Relaxed structures: P63/mcm Zr5Ge3(10-10) on F-43m ScPtSb(110)

2 cells of Zr5Ge3(10-10) on 3 of ScPtSb(110), with [1-210] along [1-1-2]; the film is strained by −1.9% and −3.7% in the plane and +2.2% along its normal. The learned potential PET-MAD placed the film on the substrate, for up to three pairs of terminations. DFT then relaxed up to 6 Å on each side of the interface, with the rest of the substrate held and the rest of the film rigid, and the same atoms of each slab alone.

The interface (24 Ge, 30 Pt, 30 Sb, 30 Sc and 40 Zr atoms), relaxed in r2SCAN+rVV10:
154
Lattice="4.482 6.3384 0 -8.9639 6.3384 0 0 0 48" pbc="T T F"
Sb -6.72 6.236 6.538
Sb -2.238 6.236 6.538
Sb 2.244 6.236 6.538
Sc -2.238 3.084 6.817
Sc -6.72 9.422 6.817
Sc -2.238 9.422 6.817
Pt 0.001 1.497 6.9
Pt -4.481 7.836 6.9
Pt 0.001 7.836 6.9
Sb -4.482 3.183 8.97
Sb 0 3.183 8.97
Pt -2.244 4.739 8.967
Pt 2.238 4.739 8.967
Sc -4.481 6.318 8.95
Sc 0.001 6.318 8.95
Sb -4.482 9.521 8.97
Pt -2.244 11.078 8.967
Sc -4.481 12.657 8.95
Pt 0 1.585 11.202
Sc -2.241 3.169 11.202
Sc 2.241 3.169 11.202
Sb -6.723 6.338 11.202
Sb -2.241 6.338 11.202
Sb 2.241 6.338 11.202
Pt -4.482 7.923 11.202
Pt 0 7.923 11.202
Sc -2.241 9.508 11.202
Sc 0 0 13.443
Sb -4.482 3.169 13.443
Sb 0 3.169 13.443
Pt -6.723 4.754 13.443
Pt -2.241 4.754 13.443
Pt 2.241 4.754 13.443
Sc -4.482 6.338 13.443
Sc 0 6.338 13.443
Sb -4.482 9.508 13.443
Pt 0 1.585 15.684
Sc -2.241 3.169 15.684
Sc 2.241 3.169 15.684
Sb -6.723 6.338 15.684
Sb -2.241 6.338 15.684
Sb 2.241 6.338 15.684
Pt -4.482 7.923 15.684
Pt 0 7.923 15.684
Sc -2.241 9.508 15.684
Sc 0 0 17.925
Sb -4.482 3.169 17.925
Sb 0 3.169 17.925
Pt -6.723 4.754 17.925
Pt -2.241 4.754 17.925
Pt 2.241 4.754 17.925
Sc -4.482 6.338 17.925
Sc 0 6.338 17.925
Sb -4.482 9.508 17.925
Pt 0 1.585 20.166
Sc -2.241 3.169 20.166
Sc 2.241 3.169 20.166
Sb -6.723 6.338 20.166
Sb -2.241 6.338 20.166
Sb 2.241 6.338 20.166
Pt -4.482 7.923 20.166
Pt 0 7.923 20.166
Sc -2.241 9.508 20.166
Sc -0.004 0.005 22.382
Sb 0.014 3.191 22.378
Pt -2.246 4.742 22.382
Pt 2.254 4.756 22.418
Sc -4.49 6.321 22.393
Sc 0.011 6.337 22.409
Sb -4.485 9.503 22.403
Sb -0.011 9.491 22.418
Pt -2.247 11.057 22.407
Pt 0.015 1.633 24.555
Sc -2.264 3.174 24.62
Sb -6.824 6.306 24.611
Sb -2.214 6.336 24.605
Pt -4.5 7.906 24.587
Pt 0.011 7.915 24.649
Sb 2.295 6.35 24.678
Sc -2.279 9.496 24.721
Sc -6.643 9.559 24.688
Sc -4.599 5.906 26.481
Sb 0.084 3.318 26.681
Pt -2.252 4.813 26.878
Sc 0.058 0.369 27.03
Sc 0.055 6.278 26.973
Sb 0.006 9.296 27.014
Pt 2.464 4.986 27.07
Pt -2.478 11.131 27.05
Sb -4.607 8.795 27.271
Zr -1.784 3.227 29.065
Zr 1.776 3.223 29.114
Zr -2.809 6.495 29.089
Zr -6.172 6.422 29.213
Zr -2.232 9.607 29.369
Zr -4.48 11.11 29.494
Zr 2.233 6.349 29.583
Zr -0.011 8.038 29.743
Ge 0.225 1.195 29.95
Ge -0.273 5.262 30.008
Ge -4.284 4.463 30.109
Ge -4.678 8.466 30.265
Ge -2.496 2.062 31.627
Ge 2.507 4.37 31.617
Ge -6.984 5.213 31.605
Ge -2.025 7.584 31.62
Zr -0.01 3.214 32.001
Zr -2.245 4.818 32.002
Zr -6.754 7.971 32.041
Zr -4.49 6.413 32.096
Zr 0.53 6.366 32.581
Zr 3.925 6.423 32.561
Zr -0.544 9.574 32.613
Zr -3.929 9.594 32.693
Ge 0.614 1.738 34.384
Zr -2.294 2.378 34.384
Zr 2.267 4.073 34.385
Ge -0.646 4.712 34.384
Ge -3.868 4.907 34.384
Zr -6.776 5.547 34.384
Zr -2.215 7.243 34.385
Ge -5.128 7.882 34.384
Zr 0.526 6.369 36.213
Zr 3.927 6.423 36.217
Zr -3.956 9.538 36.213
Zr -0.555 9.592 36.217
Zr -0.013 3.227 36.734
Zr -2.254 4.812 36.734
Zr -4.495 6.396 36.734
Zr -6.736 7.981 36.734
Ge -2.509 2.074 37.15
Ge 2.481 4.378 37.151
Ge -6.991 5.243 37.15
Ge -2.001 7.547 37.151
Ge 0.242 1.21 38.737
Ge -4.24 4.38 38.737
Ge -0.271 5.238 38.736
Ge -4.753 8.407 38.736
Zr 2.227 6.395 39.133
Zr -0.014 7.978 39.131
Zr -2.255 9.564 39.133
Zr -4.496 11.147 39.131
Zr -1.705 3.211 39.721
Zr 1.675 3.238 39.718
Zr -6.187 6.38 39.721
Zr -2.807 6.407 39.718
Zr -0.05 0.8 41.417
Zr -4.532 3.969 41.417
Zr 0.014 5.65 41.416
Zr -4.468 8.819 41.416
Ge 2.832 4.873 41.484
Ge 1.622 7.914 41.487
Ge -1.65 8.043 41.484
Ge -2.86 11.084 41.487

The strained slab of P63/mcm Zr5Ge3(10-10) alone (24 Ge and 40 Zr atoms), relaxed in r2SCAN+rVV10:
64
Lattice="4.482 6.3384 0 -8.9639 6.3384 0 0 0 25.6" pbc="T T F"
Zr -1.787 3.079 6.654
Zr 1.743 3.314 6.654
Zr -6.269 6.248 6.654
Zr -2.739 6.483 6.654
Zr 2.219 6.366 7.067
Zr -0.022 7.95 7.068
Zr -2.263 9.535 7.067
Zr -4.504 11.119 7.068
Ge 0.25 1.205 7.406
Ge -4.233 4.373 7.406
Ge -0.293 5.189 7.405
Ge -4.775 8.358 7.405
Ge -2.527 2.03 9.105
Ge 2.484 4.364 9.106
Ge -7.009 5.199 9.105
Ge -1.998 7.533 9.105
Zr -0.022 3.197 9.477
Zr -2.263 4.781 9.477
Zr -4.504 6.366 9.477
Zr -6.745 7.951 9.476
Zr 0.508 6.323 10.015
Zr 3.93 6.409 10.015
Zr -3.974 9.493 10.015
Zr -0.552 9.578 10.015
Ge 0.607 1.709 11.833
Zr -2.301 2.349 11.833
Zr 2.26 4.045 11.834
Ge -0.653 4.684 11.834
Ge -3.875 4.879 11.833
Zr -6.783 5.518 11.833
Zr -2.222 7.214 11.834
Ge -5.135 7.853 11.834
Zr 0.519 6.34 13.663
Zr 3.92 6.395 13.666
Zr -3.963 9.509 13.663
Zr -0.562 9.564 13.666
Zr -0.02 3.198 14.184
Zr -2.261 4.783 14.184
Zr -4.502 6.367 14.184
Zr -6.743 7.953 14.184
Ge -2.516 2.045 14.6
Ge 2.474 4.349 14.601
Ge -6.998 5.215 14.6
Ge -2.008 7.518 14.601
Ge 0.235 1.182 16.187
Ge -4.247 4.351 16.187
Ge -0.278 5.21 16.185
Ge -4.76 8.379 16.185
Zr 2.22 6.367 16.583
Zr -0.021 7.949 16.581
Zr -2.262 9.536 16.583
Zr -4.503 11.118 16.581
Zr -1.712 3.183 17.17
Zr 1.668 3.209 17.168
Zr -6.194 6.352 17.17
Zr -2.814 6.378 17.168
Zr -0.057 0.771 18.867
Zr -4.539 3.941 18.867
Ge 2.825 4.845 18.934
Zr 0.007 5.621 18.865
Ge 1.615 7.886 18.937
Ge -1.657 8.014 18.934
Zr -4.475 8.791 18.865
Ge -2.867 11.055 18.937

The interface (24 Ge, 30 Pt, 30 Sb, 30 Sc and 40 Zr atoms), relaxed in r2SCAN+rVV10:
154
Lattice="4.482 6.3384 0 -8.9639 6.3384 0 0 0 48" pbc="T T F"
Sb -6.72 6.236 6.503
Sb -2.238 6.236 6.503
Sb 2.244 6.236 6.503
Sc -2.238 3.084 6.783
Sc -6.72 9.422 6.783
Sc -2.238 9.422 6.783
Pt 0.001 1.497 6.865
Pt -4.481 7.836 6.865
Pt 0.001 7.836 6.865
Sb -4.482 3.183 8.935
Sb 0 3.183 8.935
Pt -2.244 4.739 8.932
Pt 2.238 4.739 8.932
Sc -4.481 6.318 8.915
Sc 0.001 6.318 8.915
Sb -4.482 9.521 8.935
Pt -2.244 11.078 8.932
Sc -4.481 12.657 8.915
Pt 0 1.585 11.167
Sc -2.241 3.169 11.167
Sc 2.241 3.169 11.167
Sb -6.723 6.338 11.167
Sb -2.241 6.338 11.167
Sb 2.241 6.338 11.167
Pt -4.482 7.923 11.167
Pt 0 7.923 11.167
Sc -2.241 9.508 11.167
Sc 0 0 13.408
Sb -4.482 3.169 13.408
Sb 0 3.169 13.408
Pt -6.723 4.754 13.408
Pt -2.241 4.754 13.408
Pt 2.241 4.754 13.408
Sc -4.482 6.338 13.408
Sc 0 6.338 13.408
Sb -4.482 9.508 13.408
Pt 0 1.585 15.649
Sc -2.241 3.169 15.649
Sc 2.241 3.169 15.649
Sb -6.723 6.338 15.649
Sb -2.241 6.338 15.649
Sb 2.241 6.338 15.649
Pt -4.482 7.923 15.649
Pt 0 7.923 15.649
Sc -2.241 9.508 15.649
Sc 0 0 17.89
Sb -4.482 3.169 17.89
Sb 0 3.169 17.89
Pt -6.723 4.754 17.89
Pt -2.241 4.754 17.89
Pt 2.241 4.754 17.89
Sc -4.482 6.338 17.89
Sc 0 6.338 17.89
Sb -4.482 9.508 17.89
Pt 0 1.585 20.131
Sc -2.241 3.169 20.131
Sc 2.241 3.169 20.131
Sb -6.723 6.338 20.131
Sb -2.241 6.338 20.131
Sb 2.241 6.338 20.131
Pt -4.482 7.923 20.131
Pt 0 7.923 20.131
Sc -2.241 9.508 20.131
Pt -2.237 11.081 22.348
Sb 0.004 3.184 22.356
Pt -2.238 4.744 22.394
Pt 2.253 4.757 22.373
Sc -8.959 6.339 22.355
Sc -4.473 6.317 22.355
Sc 0.002 6.328 22.374
Sb -4.476 9.5 22.358
Sb 0.007 9.498 22.369
Pt 0.009 1.611 24.536
Pt -4.469 7.87 24.547
Sb -6.722 6.319 24.57
Sb 2.264 6.338 24.624
Pt 0.013 7.895 24.573
Sc -6.685 9.51 24.59
Sc -2.243 9.462 24.567
Sc -2.246 3.165 24.666
Sb -2.232 6.28 24.679
Pt -2.308 11.034 26.75
Sc -4.521 6.323 26.834
Sc -8.888 6.434 26.769
Sb 0.116 3.12 26.861
Pt 2.336 4.864 26.906
Sc -0.007 6.347 26.853
Sb -4.5 9.357 26.871
Sb -0.047 9.461 26.878
Pt -2.204 4.675 27.078
Ge -2.403 6.786 28.798
Ge -2.062 2.822 28.945
Ge -6.556 6.135 28.857
Ge 2.002 3.676 29.087
Zr -2.21 9.582 29.167
Zr 2.224 6.44 29.311
Zr -4.491 11.178 29.335
Zr -0.003 7.991 29.482
Zr -4.895 8.041 29.648
Zr 0.441 1.63 29.662
Zr -4.014 4.806 29.713
Zr -0.545 4.906 29.837
Zr -6.66 5.721 31.641
Ge 3.861 6.363 31.641
Zr -2.29 7.087 31.64
Ge -3.799 9.669 31.609
Zr -2.171 2.615 31.673
Zr 2.217 3.981 31.715
Ge 0.673 6.503 31.703
Ge -0.671 9.541 31.654
Zr 0.559 1.656 33.474
Zr -3.927 4.817 33.484
Zr -0.516 4.875 33.51
Zr -4.992 8.049 33.471
Zr 2.263 6.434 33.995
Zr 0.022 8.018 33.995
Zr -2.219 9.603 33.995
Zr -4.46 11.187 33.995
Ge -1.964 2.836 34.416
Ge 2.004 3.693 34.416
Ge -6.446 6.005 34.416
Ge -2.478 6.862 34.416
Ge -0.237 0.523 36.005
Ge -4.719 3.693 36.005
Ge 0.277 6.005 36.006
Ge -4.205 9.174 36.006
Zr 0.021 3.264 36.427
Zr -2.22 4.848 36.428
Zr -4.46 6.433 36.427
Zr -6.702 8.018 36.428
Zr 2.798 4.818 36.95
Zr -1.684 7.988 36.95
Zr 1.722 8.049 36.95
Zr -2.76 11.218 36.95
Zr -0.054 0.779 38.739
Zr -4.536 3.949 38.739
Zr 0.094 5.743 38.737
Zr -4.388 8.913 38.737
Ge 1.625 3.156 38.795
Ge -1.586 3.365 38.797
Ge -2.856 6.325 38.795
Ge -6.068 6.535 38.797
Zr 2.803 4.822 40.644
Zr -1.679 7.991 40.644
Zr 1.716 8.046 40.652
Zr -2.766 11.215 40.652
Zr 0.024 3.264 41.153
Zr -2.226 4.845 41.154
Zr -4.458 6.433 41.153
Zr -6.707 8.015 41.154
Ge -0.235 0.539 41.508
Ge -4.716 3.708 41.508
Ge 0.263 5.993 41.502
Ge -4.219 9.162 41.502

The strained slab of P63/mcm Zr5Ge3(10-10) alone (24 Ge and 40 Zr atoms), relaxed in r2SCAN+rVV10:
64
Lattice="4.482 6.3384 0 -8.9639 6.3384 0 0 0 25.6" pbc="T T F"
Ge -1.962 2.787 6.481
Ge 2.042 3.697 6.479
Ge -6.444 5.957 6.481
Ge -2.44 6.866 6.479
Zr 2.281 6.411 6.894
Zr 0.04 7.996 6.894
Zr -2.201 9.58 6.894
Zr -4.442 11.165 6.894
Zr 0.588 1.639 7.373
Zr -3.894 4.809 7.374
Zr -0.508 4.845 7.373
Zr -4.99 8.014 7.373
Ge 3.904 6.329 9.225
Ge 0.658 6.493 9.225
Ge -0.578 9.498 9.225
Ge -3.824 9.662 9.225
Zr -2.148 2.525 9.267
Zr 2.228 3.959 9.266
Zr -6.63 5.694 9.267
Zr -2.254 7.129 9.266
Zr 0.574 1.623 11.081
Zr -3.908 4.792 11.081
Zr -0.496 4.862 11.081
Zr -4.978 8.032 11.081
Zr 2.282 6.412 11.584
Zr 0.041 7.996 11.584
Zr -2.2 9.581 11.584
Zr -4.441 11.165 11.584
Ge -1.946 2.814 12.005
Ge 2.022 3.671 12.006
Ge -6.428 5.983 12.005
Ge -2.46 6.841 12.006
Ge -0.219 0.502 13.595
Ge -4.701 3.671 13.595
Ge 0.295 5.983 13.595
Ge -4.187 9.152 13.595
Zr 0.04 3.242 14.016
Zr -2.201 4.826 14.018
Zr -4.442 6.411 14.016
Zr -6.683 7.996 14.018
Zr 2.817 4.797 14.539
Zr -1.665 7.966 14.539
Zr 1.74 8.027 14.539
Zr -2.742 11.196 14.539
Zr -0.036 0.758 16.329
Zr -4.518 3.927 16.329
Zr 0.112 5.722 16.326
Zr -4.37 8.891 16.326
Ge 1.644 3.134 16.384
Ge -1.568 3.344 16.386
Ge -2.838 6.303 16.384
Ge -6.05 6.513 16.386
Zr 2.821 4.8 18.233
Zr -1.661 7.97 18.233
Zr 1.735 8.024 18.241
Zr -2.747 11.193 18.241
Zr 0.042 3.242 18.742
Zr -2.207 4.824 18.743
Zr -4.44 6.411 18.742
Zr -6.689 7.993 18.743
Ge -0.216 0.517 19.097
Ge -4.698 3.687 19.097
Ge 0.281 5.971 19.091
Ge -4.201 9.14 19.091

The interface (24 Ge, 30 Pt, 30 Sb, 30 Sc and 40 Zr atoms), relaxed in r2SCAN+rVV10:
154
Lattice="4.482 6.3384 0 -8.9639 6.3384 0 0 0 48" pbc="T T F"
Sb -6.72 6.236 6.534
Sb -2.238 6.236 6.534
Sb 2.244 6.236 6.534
Sc -2.238 3.084 6.814
Sc -6.72 9.422 6.814
Sc -2.238 9.422 6.814
Pt 0.001 1.497 6.897
Pt -4.481 7.836 6.897
Pt 0.001 7.836 6.897
Sc -4.481 6.318 8.947
Sc 0.001 6.318 8.947
Sc -4.481 12.657 8.947
Sb -4.482 3.183 8.966
Sb 0 3.183 8.966
Pt -2.244 4.739 8.963
Pt 2.238 4.739 8.963
Sb -4.482 9.521 8.966
Pt -2.244 11.078 8.963
Pt 0 1.585 11.198
Sc -2.241 3.169 11.198
Sc 2.241 3.169 11.198
Sb -6.723 6.338 11.198
Sb -2.241 6.338 11.198
Sb 2.241 6.338 11.198
Pt -4.482 7.923 11.198
Pt 0 7.923 11.198
Sc -2.241 9.508 11.198
Sc 0 0 13.439
Sb -4.482 3.169 13.439
Sb 0 3.169 13.439
Pt -6.723 4.754 13.439
Pt -2.241 4.754 13.439
Pt 2.241 4.754 13.439
Sc -4.482 6.338 13.439
Sc 0 6.338 13.439
Sb -4.482 9.508 13.439
Pt 0 1.585 15.68
Sc -2.241 3.169 15.68
Sc 2.241 3.169 15.68
Sb -6.723 6.338 15.68
Sb -2.241 6.338 15.68
Sb 2.241 6.338 15.68
Pt -4.482 7.923 15.68
Pt 0 7.923 15.68
Sc -2.241 9.508 15.68
Sc 0 0 17.921
Sb -4.482 3.169 17.921
Sb 0 3.169 17.921
Pt -6.723 4.754 17.921
Pt -2.241 4.754 17.921
Pt 2.241 4.754 17.921
Sc -4.482 6.338 17.921
Sc 0 6.338 17.921
Sb -4.482 9.508 17.921
Pt 0 1.585 20.162
Sc -2.241 3.169 20.162
Sc 2.241 3.169 20.162
Sb -6.723 6.338 20.162
Sb -2.241 6.338 20.162
Sb 2.241 6.338 20.162
Pt -4.482 7.923 20.162
Pt 0 7.923 20.162
Sc -2.241 9.508 20.162
Sb 0.002 3.149 22.404
Pt -2.239 4.734 22.39
Pt 2.234 4.737 22.434
Sc -4.474 6.329 22.387
Sc 0.001 6.312 22.406
Sb -4.494 9.499 22.405
Sb 0.006 9.487 22.391
Pt -2.237 11.07 22.356
Sc -4.492 12.653 22.39
Sb -6.7 6.359 24.544
Pt 0.011 1.554 24.606
Sc -2.238 3.09 24.599
Sb -2.279 6.293 24.639
Pt -4.473 7.917 24.626
Pt -0.014 7.873 24.615
Sc -2.22 9.471 24.571
Sc 2.199 3.169 24.725
Sb 2.253 6.291 24.722
Pt -6.662 4.796 26.682
Pt -2.294 4.72 26.821
Sb -4.425 9.51 26.808
Sc -8.813 6.344 26.919
Sc -0.087 6.308 26.878
Sb 0.017 9.492 26.871
Sb -0.117 3.008 26.972
Sc -4.515 6.353 27.013
Pt 2.262 4.792 27.063
Zr 2.422 7.701 29.206
Ge -0.572 8.093 29.191
Ge -3.833 8.209 29.189
Zr -6.754 8.994 29.171
Ge 0.816 5.278 29.289
Zr -2.206 5.756 29.308
Zr -2.174 10.664 29.278
Ge -5.182 11.461 29.292
Zr -3.873 3.496 31.024
Zr -0.452 3.567 31.04
Zr -5.004 6.666 31.023
Zr -8.364 6.652 31.054
Zr -2.186 8.265 31.529
Zr -4.445 9.832 31.465
Zr 2.303 5.123 31.62
Zr 0.074 6.712 31.593
Ge -1.906 1.518 31.971
Ge -6.433 4.651 32.016
Ge -2.439 5.531 32.035
Ge -6.917 8.699 31.961
Ge -4.167 7.832 33.549
Ge 0.3 4.665 33.581
Ge -0.213 8.707 33.568
Ge -4.659 11.848 33.57
Zr 0.064 1.924 33.99
Zr -2.186 3.501 33.993
Zr -4.435 5.095 34
Zr -6.665 6.687 33.993
Zr -1.642 6.651 34.508
Zr 1.757 6.707 34.507
Zr -6.124 9.82 34.508
Zr -2.725 9.876 34.507
Ge -1.556 2.022 36.339
Zr 0.097 4.357 36.34
Ge -2.816 4.996 36.339
Ge -6.038 5.191 36.339
Zr -4.385 7.527 36.34
Ge -7.298 8.166 36.339
Zr 0.018 9 36.339
Zr -4.464 12.169 36.339
Zr -1.644 6.654 38.121
Zr 1.756 6.707 38.124
Zr -6.126 9.823 38.121
Zr -2.726 9.876 38.124
Zr 0.057 1.927 38.705
Zr -2.183 3.512 38.707
Zr -4.425 5.096 38.705
Zr -6.665 6.681 38.707
Ge 0.325 4.684 39.066
Ge -4.157 7.853 39.066
Ge -0.212 8.678 39.064
Ge -4.694 11.847 39.064
Ge -1.936 1.486 40.752
Ge -6.418 4.656 40.752
Ge -2.433 5.536 40.755
Ge -6.915 8.706 40.755
Zr 2.299 5.095 41.099
Zr 0.058 6.681 41.101
Zr -2.183 8.264 41.099
Zr -4.424 9.851 41.101
Zr -3.917 3.443 41.508
Zr -0.454 3.579 41.506
Zr -8.399 6.612 41.508
Zr -4.936 6.749 41.506

The strained slab of P63/mcm Zr5Ge3(10-10) alone (24 Ge and 40 Zr atoms), relaxed in r2SCAN+rVV10:
64
Lattice="4.482 6.3384 0 -8.9639 6.3384 0 0 0 25.6" pbc="T T F"
Ge 0.684 5.111 6.641
Ge -0.581 8.075 6.64
Ge -3.798 8.28 6.641
Ge -5.063 11.244 6.64
Zr -2.19 5.8 6.745
Zr 2.292 7.386 6.745
Zr -6.672 8.969 6.745
Zr -2.189 10.555 6.745
Zr -3.885 3.403 8.433
Zr -0.494 3.445 8.433
Zr -8.367 6.572 8.433
Zr -4.976 6.614 8.433
Zr 2.292 5.009 9.005
Zr 0.051 6.593 9.005
Zr -2.189 8.178 9.005
Zr -4.431 9.762 9.005
Ge -1.932 1.412 9.421
Ge -6.414 4.581 9.421
Ge -2.448 5.436 9.422
Ge -6.93 8.605 9.422
Ge 0.305 4.574 10.996
Ge -4.177 7.743 10.997
Ge -0.202 8.612 10.996
Ge -4.684 11.781 10.996
Zr 0.051 1.839 11.422
Zr -2.19 3.424 11.422
Zr -4.431 5.009 11.422
Zr -6.672 6.593 11.422
Zr -1.648 6.565 11.938
Zr 1.751 6.621 11.937
Zr -6.13 9.734 11.938
Zr -2.731 9.791 11.937
Ge -1.562 1.936 13.769
Zr 0.091 4.272 13.77
Ge -2.821 4.911 13.769
Ge -6.044 5.106 13.769
Zr -4.391 7.441 13.77
Ge -7.303 8.08 13.769
Zr 0.012 8.915 13.769
Zr -4.47 12.084 13.769
Zr -1.649 6.568 15.552
Zr 1.751 6.621 15.554
Zr -6.131 9.737 15.552
Zr -2.731 9.79 15.554
Zr 0.052 1.841 16.136
Zr -2.188 3.426 16.137
Zr -4.43 5.011 16.136
Zr -6.67 6.595 16.137
Ge 0.319 4.598 16.496
Ge -4.162 7.768 16.496
Ge -0.218 8.592 16.495
Ge -4.7 11.761 16.495
Ge -1.942 1.401 18.183
Ge -6.423 4.57 18.183
Ge -2.439 5.451 18.185
Ge -6.921 8.62 18.185
Zr 2.293 5.009 18.53
Zr 0.053 6.596 18.531
Zr -2.189 8.179 18.53
Zr -4.429 9.765 18.531
Zr -3.923 3.357 18.938
Zr -0.46 3.494 18.936
Zr -8.405 6.526 18.938
Zr -4.942 6.663 18.936
